Relaxed surfaces of Ru2Si3 (P-4c2)

Miller indices refer to the conventional cell with roughly a = 5.6 Å, c = 8.9 Å. A slab's termination, or an adsorbate's site, needn't be the most stable one. Unless it was free, the lattice is the bulk crystal's, which may come from another functional.

A (212) slab (40 Ru and 60 Si atoms), relaxed in r2SCAN with the first 34 atoms held:
100
Lattice="10.4657 0 0 -2.9626 12.0935 0 0 0 24.735" pbc="T T F"
Si 4.36 5.132 10.386
Ru 5.497 1.347 10.648
Ru 2.102 4.361 10.626
Ru -1.217 7.393 10.648
Si 3.154 9.528 10.61
Ru 5.854 10.408 10.626
Si 1.691 0.378 10.808
Si 8.022 2.64 10.792
Si 7.167 6.209 10.759
Si -2.354 9.698 11.012
Si 0.676 2.766 11.552
Si 1.308 6.597 11.677
Si 0.452 9.217 12.046
Si 5.443 3.055 12.234
Si 6.905 11.927 12.155
Ru 3.059 2.031 12.265
Ru -0.298 5.055 12.265
Si 4.427 7.055 12.296
Ru 6.811 8.078 12.265
Ru 3.454 11.101 12.265
Si 4.36 0.004 12.557
Ru 9.249 2.266 12.819
Si 3.154 4.4 12.781
Ru 5.854 5.28 12.797
Ru 2.535 8.312 12.819
Ru -0.86 11.327 12.797
Si 7.167 1.081 12.93
Si -1.272 7.344 12.978
Si 5.059 9.605 12.963
Si 8.112 4.571 13.183
Si -2.287 9.731 13.723
Si 1.308 1.47 13.848
Si 0.452 4.089 14.217
Si 6.905 6.8 14.325
Si 3.92 1.402 7.376
Ru 2.65 3.289 7.93
Si 4.811 4.261 7.937
Si 4.069 8.055 7.883
Si 0.606 11.173 7.873
Si 8.339 1.076 7.955
Si 7.585 5.224 7.954
Ru 5.977 0.224 8.062
Ru -0.595 6.12 8.078
Ru 6.303 9.127 8.103
Si 6.396 2.54 8.3
Si 4.444 10.448 8.354
Ru 1.809 0.583 8.509
Ru 2.185 9.508 8.516
Ru 8.761 3.325 8.553
Si 1.768 5.531 8.565
Ru 5.654 6.392 8.58
Si 8.014 7.596 8.577
Si 0.586 2.728 8.836
Si 7.598 10.999 8.797
Si 0.692 7.811 9.214
Si 3.364 2.22 9.847
Si -0.498 4.899 9.98
Ru -0.31 10.208 9.988
Si 1.744 11.386 10.036
Si 7.452 0.161 10.143
Ru 9.78 1.046 10.082
Ru 6.353 4.096 10.106
Ru 3.096 7.163 10.095
Si 5.457 8.148 10.135
Ru 6.851 2.92 14.398
Ru 3.531 5.999 14.441
Ru 0.029 9.012 14.411
Si 2.294 10.115 14.383
Si 4.372 1.757 14.464
Ru 7.314 11.96 14.456
Si 1.389 6.981 14.738
Ru 2.573 3.223 14.926
Si 4.016 8.216 14.882
Ru 5.958 0.156 14.972
Si 4.958 4.179 14.95
Ru -0.897 6.236 15.002
Ru 6.256 9.219 15.044
Si 9.219 2.256 15.167
Si -0.787 11.52 15.152
Si 5.211 11.5 15.622
Si 8.204 4.551 15.996
Si -1.802 8.482 16.046
Ru 3.402 0.925 16.506
Si 7.121 1.685 16.504
Ru 0.059 3.863 16.496
Ru 3.668 9.857 16.494
Si 4.883 5.938 16.587
Ru 7.102 6.786 16.58
Si 1.333 8.915 16.555
Si 7.548 10.819 16.572
Si 1.258 1.8 16.838
Si 2.337 4.726 16.832
Ru 2.739 7.083 16.9
Ru 9.486 0.917 17.002
Ru 6.193 3.959 17.011
Si 0.467 6.183 17.006
Ru -0.524 10.266 17.027
Si 1.792 11.243 16.991
Si 4.012 3.067 17.116
Si 5.271 8.234 17.179

A (213) slab (48 Ru and 72 Si atoms), relaxed in r2SCAN with the first 46 atoms held:
120
Lattice="11.8548 0 0 2.6155 12.1733 0 0 0 26.3626" pbc="T T F"
Si 2.24 0.924 11.018
Ru 12.088 7.591 11.164
Ru 4.008 5.506 11.387
Si 12.015 10.173 11.418
Si 11.592 0.021 11.537
Ru 1.856 3.422 11.611
Si 4.227 3.129 11.82
Si 6.561 5.394 11.836
Ru 5.664 1.33 11.863
Si 7.383 9.439 11.89
Si 5.022 7.619 12.017
Ru 6.161 11.412 12.116
Si 11.592 2.64 12.19
Ru 9.936 9.327 12.339
Si 9.089 0.575 12.419
Si 1.929 5.821 12.598
Ru 7.783 7.242 12.563
Si 7.102 2.898 12.745
Ru 11.592 5.151 12.815
Si 8.922 11.488 12.775
Si 2.24 8.565 12.922
Ru 9.473 3.059 13.068
Ru 1.393 0.974 13.291
Si 9.399 5.641 13.322
Si 11.592 7.662 13.441
Ru 13.711 11.063 13.515
Si 3.945 0.862 13.74
Si 4.227 10.77 13.724
Si 4.768 4.907 13.794
Ru 5.664 8.971 13.767
Si 2.407 3.087 13.921
Ru 3.545 6.879 14.02
Si 11.592 10.281 14.093
Ru 7.32 4.795 14.243
Si 9.089 8.216 14.323
Si 11.169 1.289 14.502
Ru 5.168 2.71 14.467
Si 7.102 10.539 14.649
Ru 8.976 0.618 14.719
Si 6.307 6.956 14.678
Si 11.479 4.033 14.826
Ru 9.473 10.7 14.972
Si 6.784 1.109 15.226
Ru 13.248 8.615 15.195
Si 8.976 3.13 15.345
Ru 11.095 6.531 15.419
Si 8.343 10.328 7.627
Ru 6.824 2.364 7.768
Ru 4.679 0.316 7.923
Si 9.183 2.143 8.129
Si 7.07 0.123 8.173
Si 10.154 6.269 8.177
Ru 10.745 10.283 8.163
Si 7.932 4.272 8.32
Ru 8.82 8.156 8.496
Si 5.185 11.808 8.528
Si 3.262 9.78 8.588
Ru 12.541 6.063 8.698
Si 4.656 2.473 8.919
Ru 10.333 4.071 8.876
Si 11.458 8.207 8.917
Ru 2.365 2.026 9.012
Si 12.61 11.241 9.247
Si 11.983 2.456 9.346
Ru 3.009 12.096 9.337
Si 5.463 5.869 9.39
Si 2.419 4.475 9.524
Ru 6.766 10.063 9.525
Ru 4.472 8.004 9.759
Ru 8.112 5.851 9.931
Si 6.876 7.803 9.907
Si 9.249 9.834 10.002
Si 7.482 1.837 10.06
Si 2.346 7.091 10.13
Si 7.799 12.084 10.127
Ru 6.149 3.756 10.216
Ru 9.96 1.61 10.443
Si 11.867 4.949 10.543
Si 4.6 10.335 10.681
Ru 10.4 11.767 10.666
Ru 2.326 9.732 10.829
Si 9.018 3.875 10.875
Si 9.719 7.339 10.86
Si 2.035 0.277 15.603
Si 3.792 8.712 15.564
Ru 3.2 4.393 15.698
Si 1.642 6.217 15.651
Ru 0.969 2.391 15.902
Si 13.556 11.227 15.859
Si 8.94 5.787 16.005
Ru 4.669 0.226 16.088
Si 5.761 4.066 16.259
Si 4.359 6.298 16.323
Ru 5.249 10.306 16.396
Si 3.431 2.203 16.476
Si 11.172 8.964 16.505
Ru 8.986 8.23 16.604
Ru 6.768 6.182 16.895
Si 6.712 8.585 16.911
Si 11.107 11.676 16.891
Ru 10.562 4.07 17.024
Si 8.686 10.621 17.204
Si 10.776 1.622 17.281
Ru 8.438 1.965 17.251
Si 2.081 8.056 17.545
Ru 3.185 12.16 17.508
Si 11.904 6.031 17.642
Ru 12.826 10.105 17.673
Si 6.275 1.251 17.819
Si 1.004 3.86 17.915
Si 8.386 4.325 17.939
Ru 4.57 7.947 17.91
Ru 2.464 5.807 18.018
Si 5.56 11.905 18.065
Si 3.378 9.973 18.173
Si 3.807 3.862 18.321
Ru 6.245 3.672 18.441
Ru 4.142 1.605 18.645
Si 1.685 1.774 18.594
Si 5.131 5.812 18.775

A (100) slab (32 Ru and 48 Si atoms), relaxed in r2SCAN with the first 28 atoms held:
80
Lattice="8.8614 0 0 0 11.1366 0 0 0 25.5566" pbc="T T F"
Ru 3.301 0 11.644
Ru 7.731 0 11.644
Ru 0 2.784 11.644
Ru 4.431 2.784 11.644
Ru 3.301 5.568 11.644
Ru 7.731 5.568 11.644
Ru 0 8.352 11.644
Ru 4.431 8.352 11.644
Si 2.215 1.83 12.598
Si 6.646 3.738 12.598
Si 2.215 7.398 12.598
Si 6.646 9.307 12.598
Si 5.255 0.804 12.778
Si 0.824 4.765 12.778
Si 5.255 6.372 12.778
Si 0.824 10.333 12.778
Si 8.037 1.65 13.625
Si 3.606 3.918 13.625
Si 8.037 7.218 13.625
Si 3.606 9.487 13.625
Ru 2.215 0 14.428
Ru 6.646 0 14.428
Ru 1.13 2.784 14.428
Ru 5.561 2.784 14.428
Ru 2.215 5.568 14.428
Ru 6.646 5.568 14.428
Ru 1.13 8.352 14.428
Ru 5.561 8.352 14.428
Si 7.572 2.454 8.217
Si 3.141 3.115 8.217
Si 0.019 0.475 8.258
Si 4.45 5.093 8.258
Si 7.899 7.469 8.285
Si 3.468 9.236 8.285
Ru 6.574 0.249 8.939
Ru 1.003 2.602 8.908
Ru 5.433 2.966 8.908
Ru 2.143 5.319 8.939
Ru 6.605 5.673 8.938
Ru 1.197 8.232 8.946
Ru 5.628 8.472 8.946
Ru 2.175 11.031 8.938
Si 4.176 1.061 9.512
Si 8.606 4.508 9.512
Si 3.567 7.171 9.539
Si 7.998 9.534 9.539
Si 0.965 6.443 10.592
Si 5.396 10.262 10.592
Si 0.983 0.841 10.669
Si 6.674 1.945 10.703
Si 2.243 3.623 10.703
Si 5.414 4.728 10.669
Si 6.626 7.41 10.714
Si 2.195 9.295 10.714
Si 3.736 1.539 15.26
Si 8.167 4.029 15.26
Si 3.524 7.307 15.255
Si 7.955 9.398 15.255
Si 6.854 1.852 16.13
Si 2.423 3.717 16.13
Si 0.867 6.45 16.11
Si 5.298 10.255 16.11
Si 0.878 0.68 16.253
Si 5.309 4.889 16.253
Si 6.494 7.259 16.378
Si 2.063 9.446 16.378
Ru 3.362 0.1 17.172
Ru 0.057 2.767 17.201
Ru 4.488 2.801 17.201
Ru 7.793 5.469 17.172
Ru 3.165 5.656 17.187
Ru 8.808 8.316 17.155
Ru 4.377 8.389 17.155
Ru 7.596 11.049 17.187
Si 5.528 0.786 17.989
Si 2.239 2.063 17.956
Si 6.67 3.505 17.956
Si 1.097 4.782 17.989
Si 2.186 7.646 18.014
Si 6.617 9.059 18.014

A (213) slab (48 Ru and 72 Si atoms), relaxed in r2SCAN with the first 49 atoms held:
120
Lattice="11.8548 0 0 2.6155 12.1733 0 0 0 27.2673" pbc="T T F"
Ru 12.551 6.218 11.34
Si 2.465 9.639 11.42
Si 4.545 2.712 11.599
Ru 10.399 4.133 11.564
Si 12.333 11.963 11.746
Ru 2.352 2.042 11.816
Si 11.538 8.379 11.775
Si 4.855 5.456 11.923
Ru 2.849 12.123 12.068
Si 12.015 2.532 12.322
Ru 6.624 10.039 12.292
Si 2.352 4.553 12.442
Ru 4.471 7.954 12.516
Si 6.842 7.661 12.725
Si 9.176 9.927 12.741
Si 7.383 1.798 12.795
Ru 8.28 5.862 12.768
Si 7.638 12.151 12.922
Ru 6.161 3.77 13.02
Si 2.352 7.172 13.094
Ru 9.936 1.686 13.244
Si 11.704 5.107 13.324
Si 4.545 10.354 13.503
Ru 10.399 11.775 13.467
Si 8.922 3.847 13.679
Si 9.717 7.43 13.65
Ru 2.352 9.683 13.72
Si 2.24 0.924 13.826
Ru 12.088 7.591 13.972
Ru 4.008 5.506 14.196
Si 12.015 10.173 14.226
Si 11.592 0.021 14.346
Ru 1.856 3.422 14.419
Si 4.227 3.129 14.629
Si 6.561 5.394 14.645
Ru 5.664 1.33 14.672
Si 7.383 9.439 14.699
Si 5.022 7.619 14.826
Ru 6.161 11.412 14.924
Si 11.592 2.64 14.998
Ru 9.936 9.327 15.148
Si 9.089 0.575 15.228
Si 1.929 5.821 15.407
Ru 7.783 7.242 15.371
Si 7.102 2.898 15.554
Ru 11.592 5.151 15.624
Si 8.922 11.488 15.583
Si 2.24 8.565 15.73
Ru 9.473 3.059 15.876
Si 11.221 0.429 8.175
Si 8.295 2.731 8.547
Ru 9.4 6.901 8.671
Ru 7.282 4.852 8.831
Si 9.71 4.641 9.003
Si 11.768 6.712 8.993
Ru 10.812 2.609 9.1
Si 10.536 8.824 9.186
Ru 8.759 0.573 9.332
Si 12.714 10.849 9.298
Si 5.149 4.177 9.402
Si 3.328 2.15 9.483
Ru 3.252 10.822 9.561
Ru 12.913 8.624 9.777
Ru 4.969 6.558 9.923
Si 7.246 7.001 9.867
Si 12.495 3.977 10.028
Si 0.66 1.109 10.073
Ru 2.982 4.456 10.261
Si 8.045 10.396 10.295
Ru 6.736 2.43 10.435
Si 2.775 7.095 10.4
Si 4.796 9.008 10.362
Ru 4.477 0.363 10.678
Si 6.854 0.163 10.758
Ru 10.728 10.407 10.824
Si 9.264 2.182 10.884
Si 10.058 6.362 10.937
Si 7.809 4.427 11.032
Si 4.989 11.547 11.034
Ru 8.762 8.303 11.114
Ru 1.374 1.018 16.066
Si 11.459 7.673 16.243
Si 9.404 5.717 16.301
Ru 13.67 11.101 16.294
Si 3.796 1.078 16.492
Si 4.669 4.795 16.507
Ru 5.776 8.925 16.609
Si 1.708 3.53 16.745
Si 4.204 10.814 16.683
Ru 3.584 6.902 16.82
Ru 7.274 4.782 17.026
Si 11.592 10.268 16.956
Si 8.345 8.586 17.177
Si 6.949 10.841 17.234
Ru 5.323 2.671 17.321
Si 6.045 6.745 17.356
Ru 9.005 0.524 17.531
Si 11.233 1.111 17.559
Si 11.143 3.966 17.696
Si 6.682 0.816 17.784
Ru 9.356 10.659 17.791
Si 8.199 2.723 17.871
Ru 13.078 8.46 17.89
Si 1.439 6.035 18.071
Ru 10.972 6.431 18.159
Si 3.546 8.924 18.339
Ru 3.164 4.493 18.383
Si 2.048 0.405 18.506
Ru 0.968 2.455 18.583
Ru 4.609 0.35 18.826
Si 8.811 5.849 18.798
Si 10.961 8.812 18.842
Ru 5.293 10.39 18.945
Si 5.474 4.248 19.03
Si 3.374 2.321 19.101
Si 4.242 6.432 19.232
Si 6.408 8.388 19.207
Ru 8.813 8.193 19.379
Ru 6.66 6.132 19.578
Si 7.707 10.34 19.687

A (213) slab (48 Ru and 72 Si atoms), relaxed in r2SCAN with the first 49 atoms held:
120
Lattice="11.8548 0 0 2.6155 12.1733 0 0 0 27.2673" pbc="T T F"
Ru 12.551 6.218 11.34
Si 2.465 9.639 11.42
Si 4.545 2.712 11.599
Ru 10.399 4.133 11.564
Si 12.333 11.963 11.746
Ru 2.352 2.042 11.816
Si 11.538 8.379 11.775
Si 4.855 5.456 11.923
Ru 2.849 12.123 12.068
Si 12.015 2.532 12.322
Ru 6.624 10.039 12.292
Si 2.352 4.553 12.442
Ru 4.471 7.954 12.516
Si 6.842 7.661 12.725
Si 9.176 9.927 12.741
Si 7.383 1.798 12.795
Ru 8.28 5.862 12.768
Si 7.638 12.151 12.922
Ru 6.161 3.77 13.02
Si 2.352 7.172 13.094
Ru 9.936 1.686 13.244
Si 11.704 5.107 13.324
Si 4.545 10.354 13.503
Ru 10.399 11.775 13.467
Si 8.922 3.847 13.679
Si 9.717 7.43 13.65
Ru 2.352 9.683 13.72
Si 2.24 0.924 13.826
Ru 12.088 7.591 13.972
Ru 4.008 5.506 14.196
Si 12.015 10.173 14.226
Si 11.592 0.021 14.346
Ru 1.856 3.422 14.419
Si 4.227 3.129 14.629
Si 6.561 5.394 14.645
Ru 5.664 1.33 14.672
Si 7.383 9.439 14.699
Si 5.022 7.619 14.826
Ru 6.161 11.412 14.924
Si 11.592 2.64 14.998
Ru 9.936 9.327 15.148
Si 9.089 0.575 15.228
Si 1.929 5.821 15.407
Ru 7.783 7.242 15.371
Si 7.102 2.898 15.554
Ru 11.592 5.151 15.624
Si 8.922 11.488 15.583
Si 2.24 8.565 15.73
Ru 9.473 3.059 15.876
Si 11.218 0.431 8.17
Si 8.295 2.738 8.538
Ru 9.401 6.901 8.669
Ru 7.279 4.858 8.831
Si 9.714 4.644 8.998
Si 11.768 6.717 8.996
Ru 10.814 2.61 9.101
Si 10.532 8.828 9.18
Ru 8.762 0.577 9.332
Si 12.715 10.852 9.301
Si 5.158 4.173 9.42
Si 3.303 2.145 9.486
Ru 3.258 10.823 9.558
Si 7.238 7.04 9.805
Ru 12.909 8.629 9.777
Ru 4.962 6.557 9.918
Si 12.492 3.974 10.041
Si 0.663 1.109 10.068
Ru 2.982 4.457 10.26
Si 8.056 10.4 10.304
Ru 6.738 2.435 10.435
Si 2.764 7.09 10.369
Si 4.794 9.006 10.37
Ru 4.478 0.365 10.678
Si 6.857 0.169 10.758
Ru 10.724 10.408 10.824
Si 9.261 2.187 10.884
Si 10.052 6.361 10.935
Si 7.805 4.44 11.029
Si 4.99 11.547 11.044
Ru 8.754 8.302 11.112
Ru 1.372 1.017 16.067
Si 11.46 7.672 16.242
Si 9.403 5.719 16.305
Ru 13.661 11.109 16.293
Si 3.792 1.082 16.484
Si 4.662 4.799 16.506
Ru 5.779 8.925 16.611
Si 1.707 3.539 16.748
Si 4.178 10.786 16.709
Ru 3.584 6.903 16.808
Ru 7.273 4.78 17.02
Si 11.588 10.267 16.955
Si 8.338 8.587 17.179
Si 6.94 10.844 17.232
Ru 5.312 2.676 17.32
Si 6.036 6.74 17.36
Ru 8.997 0.527 17.527
Si 11.224 1.124 17.545
Si 11.13 3.966 17.688
Si 6.674 0.824 17.772
Ru 9.351 10.662 17.797
Si 8.2 2.73 17.881
Ru 13.079 8.464 17.884
Si 1.45 6.056 18.085
Ru 10.977 6.432 18.16
Ru 3.161 4.505 18.388
Si 3.558 8.833 18.447
Si 2.051 0.407 18.484
Ru 0.963 2.459 18.586
Ru 4.598 0.352 18.824
Si 8.816 5.842 18.81
Si 10.961 8.815 18.842
Ru 5.281 10.388 18.949
Si 5.466 4.269 19.027
Si 3.376 2.332 19.091
Si 6.406 8.381 19.198
Si 4.223 6.469 19.261
Ru 8.816 8.195 19.381
Ru 6.673 6.132 19.569
Si 7.701 10.341 19.68

A (212) slab (40 Ru and 60 Si atoms), relaxed in r2SCAN with the first 40 atoms held:
100
Lattice="10.4657 0 0 -2.9626 12.0935 0 0 0 25.6764" pbc="T T F"
Si 3.415 7.379 10.816
Si -0.598 10.089 10.925
Ru 6.022 0.193 11.036
Si 8.405 1.217 11.005
Ru 2.665 3.217 11.036
Ru -0.692 6.24 11.036
Ru 6.416 9.263 11.036
Si 7.39 5.217 11.066
Si 4.36 10.26 11.327
Ru 1.746 0.428 11.589
Si 6.116 2.562 11.552
Ru 8.816 3.442 11.567
Ru 5.497 6.474 11.589
Ru 2.102 9.488 11.567
Si 1.691 5.506 11.749
Si 8.022 7.767 11.734
Si 7.167 11.337 11.701
Si 0.609 2.733 11.954
Si 0.676 7.893 12.493
Si 1.308 11.725 12.618
Si 3.415 2.251 12.987
Si -0.598 4.962 13.096
Si 7.39 0.089 13.237
Ru 9.773 1.112 13.206
Ru 6.416 4.136 13.206
Ru 3.059 7.159 13.206
Si 5.443 8.182 13.176
Ru -0.298 10.182 13.206
Si 4.36 5.132 13.498
Ru 2.102 4.361 13.738
Si 3.154 9.528 13.723
Ru 5.854 10.408 13.738
Ru 5.497 1.347 13.76
Ru -1.217 7.393 13.76
Si 1.691 0.378 13.92
Si 8.022 2.64 13.905
Si 7.167 6.209 13.871
Si -2.354 9.698 14.125
Si 0.676 2.766 14.664
Si 1.308 6.597 14.789
Si 0.023 0.348 7.962
Si 3.92 6.468 8.384
Si 6.881 1.009 8.77
Si 3.5 4.126 8.764
Si 8.334 6.218 8.91
Ru 2.653 8.381 8.89
Si 4.794 9.368 8.858
Ru 9.378 2.17 9.018
Ru 6.017 5.337 9.015
Ru -0.742 11.461 8.98
Si 7.572 10.392 9.119
Si 7.439 3.433 9.242
Si 6.418 7.692 9.174
Ru 5.544 11.531 9.448
Ru 5.147 2.551 9.451
Ru 1.814 5.678 9.467
Ru -1.699 8.476 9.487
Si 1.584 10.575 9.481
Si 1.225 1.575 9.628
Si 0.009 4.145 9.685
Si 0.598 7.904 9.832
Si 3.692 0.83 10.155
Si 4.696 4.435 10.938
Si 0.375 9.246 15.21
Ru 3.007 2.039 15.345
Ru 6.809 8.041 15.326
Si 7.007 11.904 15.262
Si 5.35 3.067 15.378
Ru -0.245 5.023 15.42
Si 4.373 7.014 15.376
Ru 3.499 11.125 15.379
Si 4.333 0.084 15.766
Si 7.021 1.223 15.866
Si 3.142 4.399 15.868
Ru 5.815 5.287 15.868
Ru 2.542 8.383 15.929
Si 5.001 9.426 15.908
Ru -0.941 11.339 15.904
Ru 9.223 2.249 15.958
Si -1.336 7.313 16.104
Si 8.073 4.493 16.289
Si 1.238 1.474 17.022
Si -2.231 9.675 16.983
Si 1.044 6.53 17.342
Si 1.879 10.295 17.287
Si 0.122 3.788 17.408
Si 6.978 6.785 17.432
Ru -0.034 8.744 17.432
Ru 6.681 2.997 17.483
Ru 3.357 6.053 17.463
Ru 7.146 11.918 17.511
Si 4.313 1.947 17.592
Si 4.906 11.053 17.703
Ru 5.91 0.26 17.826
Ru 2.495 3.352 17.894
Ru -1.248 5.838 17.919
Si 4.087 8.155 17.929
Ru 6.182 9.088 17.961
Si 8.277 1.275 18.127
Si 4.779 4.328 18.063

A (214) slab (56 Ru and 84 Si atoms), relaxed in r2SCAN with the first 55 atoms held:
140
Lattice="12.4511 0 0 4.9804 13.3321 0 0 0 26.7058" pbc="T T F"
Si 12.432 4.439 11.219
Si 10.616 6.92 11.22
Si 14.286 6.891 11.195
Si 2.525 2.413 11.279
Si 8.927 11.449 11.526
Si 13.485 11.642 11.697
Ru 4.98 3.025 11.823
Ru 2.49 4.676 11.84
Ru 7.471 9.691 11.823
Si 11.633 9.664 11.8
Si 15.76 9.717 11.847
Ru 4.98 11.342 11.84
Si 6.097 1.012 11.894
Si 5 5.32 12.004
Si 8.844 1.328 12.176
Si 7.435 3.636 12.367
Ru 11.206 2.303 12.634
Ru 13.696 8.969 12.634
Ru 1.245 0.622 12.651
Ru 3.735 7.288 12.651
Si 9.306 8.752 12.85
Si 9.996 4.274 12.934
Si 7.452 6.299 12.874
Si 5.635 8.78 12.875
Si 16.398 13.31 13.181
Si 3.524 0.17 13.352
Si 1.116 2.872 13.549
Ru 12.451 4.885 13.478
Ru 9.961 6.537 13.495
Si 6.652 11.525 13.455
Si 10.779 11.578 13.502
Ru 14.941 11.551 13.478
Ru 12.451 13.203 13.495
Si 12.47 7.181 13.659
Si 3.864 3.188 13.831
Si 2.455 5.497 14.022
Ru 8.716 2.482 14.306
Ru 6.226 4.164 14.289
Ru 11.206 9.148 14.306
Ru 8.716 10.83 14.289
Si 14.922 8.16 14.529
Si 4.325 10.612 14.505
Si 13.106 10.641 14.53
Si 5.016 6.134 14.59
Si 6.437 1.838 14.836
Si 10.994 2.031 15.007
Ru 4.98 0.08 15.133
Si 9.143 0.053 15.11
Ru 7.471 6.746 15.133
Si 0.818 0.106 15.157
Ru 2.49 1.731 15.15
Si 8.587 4.733 15.205
Ru 4.98 8.397 15.15
Si 7.49 9.042 15.314
Si 11.335 5.049 15.486
Si 4.442 8.428 7.711
Ru 6.346 9.938 7.824
Ru 8.775 8.254 7.888
Si 5.303 11.952 8.055
Si 6.632 7.575 8.283
Si 15.554 12.915 8.267
Si 10.88 7.528 8.428
Ru 12.583 0.937 8.541
Si 9.008 5.948 8.516
Ru 7.564 12.682 8.515
Si 11.351 2.933 8.576
Ru 4.872 6.182 8.602
Si 8.511 10.526 8.597
Ru 14.846 7.605 8.729
Si 2.74 1.693 8.796
Si 13.267 5.924 8.761
Si 11.837 10.434 9.118
Si 9.9 12.92 9.058
Ru 11.164 5.223 9.354
Ru 16.236 10.187 9.407
Ru 13.691 11.927 9.372
Si 7.221 0.425 9.474
Si 5.053 2.21 9.547
Ru 13.647 3.461 9.455
Si 3.039 5.086 9.485
Si 6.311 4.764 9.84
Si 14.048 9.574 9.868
Ru 10.051 1.195 10.097
Ru 12.405 7.938 10.088
Si 6.006 9.698 10.061
Si 4.14 7.794 10.214
Si 8.32 7.816 10.22
Ru 9.957 9.483 10.215
Ru 7.445 2.653 10.281
Si 9.85 3.457 10.452
Si 6.389 12.781 10.477
Si 12.43 1.663 10.732
Si 15.664 12.345 10.741
Ru 3.774 0.437 10.988
Ru 8.667 5.404 10.975
Ru 6.234 7.103 11
Ru 11.201 12.034 11.058
Si 9.978 7.392 15.649
Ru 3.776 4.374 15.923
Ru 6.193 11.047 15.893
Ru 16.173 12.683 15.879
Ru 13.708 6.02 15.963
Si 11.858 12.531 16.005
Si 9.937 10.033 16.212
Si 8.131 12.475 16.202
Si 12.516 8.014 16.33
Si 1.508 3.665 16.517
Si 6.31 4.568 16.606
Si 4.296 1.987 16.75
Ru 9.991 3.557 16.728
Si 8.174 1.962 16.831
Ru 14.924 8.612 16.758
Ru 12.411 10.327 16.794
Si 14.821 10.917 16.77
Ru 12.415 1.792 16.859
Si 3.663 6.628 16.932
Si 6.3 7.31 17.245
Si 4.778 9.384 17.304
Ru 8.702 7.993 17.449
Ru 13.714 12.891 17.442
Ru 11.166 6.261 17.517
Ru 6.22 1.006 17.704
Si 10.345 1.195 17.653
Si 5.247 12.724 17.698
Si 2.009 1.146 17.765
Si 8.792 5.619 17.785
Si 7.423 9.926 17.867
Ru 7.609 3.719 18.252
Si 11.578 3.858 18.322
Ru 5.14 5.47 18.312
Si 13.361 5.511 18.318
Si 10.998 8.487 18.336
Si 3.394 3.979 18.416
Ru 9.84 10.462 18.447
Ru 7.412 12.178 18.369
Si 11.731 11.994 18.463
Si 9.59 12.848 18.812
Ru 1.269 3.252 18.907
Si 5.586 3.12 19.04
Ru 3.77 1.671 19.094

A (203) slab (48 Ru and 72 Si atoms), relaxed in r2SCAN with the first 50 atoms held:
120
Lattice="5.5683 0 0 0 24.3547 0 0 0 28.0873" pbc="T T F"
Si 4.765 5.917 11.637
Ru 2.784 0.227 11.659
Si 3.738 13.849 11.709
Si 1.65 9.624 11.76
Ru 2.784 4.539 11.897
Si 1.65 15.565 11.917
Si 3.738 19.583 12.085
Ru 0 21.028 12.135
Si 4.765 11.404 12.275
Ru 0 1.017 12.404
Si 1.83 6.805 12.722
Ru 2.784 17.539 12.672
Si 0.804 23.228 12.65
Si 3.918 2.581 12.773
Si 3.918 8.522 12.93
Ru 2.784 21.85 12.91
Si 1.83 12.54 13.098
Ru 0 13.984 13.148
Si 0.804 4.361 13.288
Ru 0 18.328 13.417
Ru 2.784 10.495 13.686
Si 4.765 16.184 13.663
Si 3.738 24.117 13.735
Si 1.65 19.892 13.786
Si 1.65 1.478 13.943
Ru 2.784 14.807 13.923
Si 3.738 5.496 14.111
Ru 0 6.941 14.161
Si 4.765 21.672 14.301
Ru 0 11.285 14.43
Ru 2.784 3.452 14.699
Si 0.804 9.141 14.676
Si 1.83 17.073 14.748
Si 3.918 12.848 14.799
Ru 2.784 7.763 14.936
Si 3.918 18.789 14.956
Si 1.83 22.808 15.124
Ru 0 24.252 15.174
Si 0.804 14.628 15.314
Ru 0 4.241 15.443
Si 4.765 2.097 15.689
Ru 2.784 20.763 15.712
Si 1.65 5.805 15.812
Si 3.738 10.03 15.761
Ru 2.784 0.72 15.949
Si 1.65 11.746 15.969
Si 3.738 15.764 16.137
Ru 0 17.208 16.187
Si 4.765 7.585 16.327
Ru 0 21.552 16.456
Si 1.64 23.437 7.95
Si 3.906 23.53 8.243
Ru 0.003 0.71 8.298
Si 3.999 16.178 8.304
Si 1.163 19.771 8.3
Ru 2.86 21.412 8.675
Si 0.835 2.878 8.844
Ru 2.684 1.299 8.983
Si 1.738 16.473 9.125
Ru 5.5 17.861 9.175
Ru 0.056 22.164 9.319
Si 1.369 8.875 9.38
Si 4.482 12.814 9.373
Si 3.533 3.689 9.536
Si 4.644 20.036 9.618
Ru 2.808 14.485 9.749
Si 1.606 5.337 9.904
Ru 2.716 18.718 9.929
Si 3.802 9.38 10.231
Ru 0.071 10.781 10.177
Ru 5.568 15.035 10.238
Si 4.598 1.493 10.28
Si 0.949 24.188 10.257
Si 0.994 12.964 10.588
Ru 2.764 7.299 10.711
Si 1.843 20.909 10.696
Si 3.919 16.68 10.753
Si 3.841 22.582 10.804
Ru 2.88 11.646 10.919
Si 1.911 2.346 11.081
Ru 5.531 3.72 11.088
Ru 5.535 8.035 11.316
Si 0.783 18.496 11.269
Ru 2.797 13.711 16.651
Si 3.859 23.107 16.715
Si 1.843 2.882 16.786
Si 0.82 19.385 16.825
Si 3.811 4.588 16.861
Ru 2.793 18.006 16.933
Ru 5.555 10.058 17.153
Si 1.869 8.743 17.285
Si 4.766 12.307 17.328
Si 0.798 0.53 17.368
Ru 5.551 14.49 17.496
Ru 2.855 6.626 17.703
Si 3.793 20.143 17.747
Ru 2.835 10.979 17.846
Si 1.819 21.836 17.844
Ru 0.021 3.065 18.182
Si 0.965 5.278 18.234
Si 3.746 1.651 18.317
Si 1.276 16.267 18.317
Si 4.755 17.795 18.314
Ru 0.049 7.437 18.447
Si 3.944 9.025 18.615
Si 1.602 13.004 18.629
Ru 2.729 23.906 18.692
Ru 2.761 3.851 18.831
Si 3.564 14.806 18.823
Ru 0.074 20.362 19.147
Si 4.65 22.544 19.055
Si 1.961 18.969 19.224
Si 4.369 5.541 19.279
Ru 5.526 0.357 19.467
Si 1.651 1.916 19.616
Ru 3.045 16.983 19.715
Ru 2.916 21.114 19.813
Ru 0.33 17.586 20.208
Si 1.203 22.732 20.183
Si 4.063 19.061 20.566
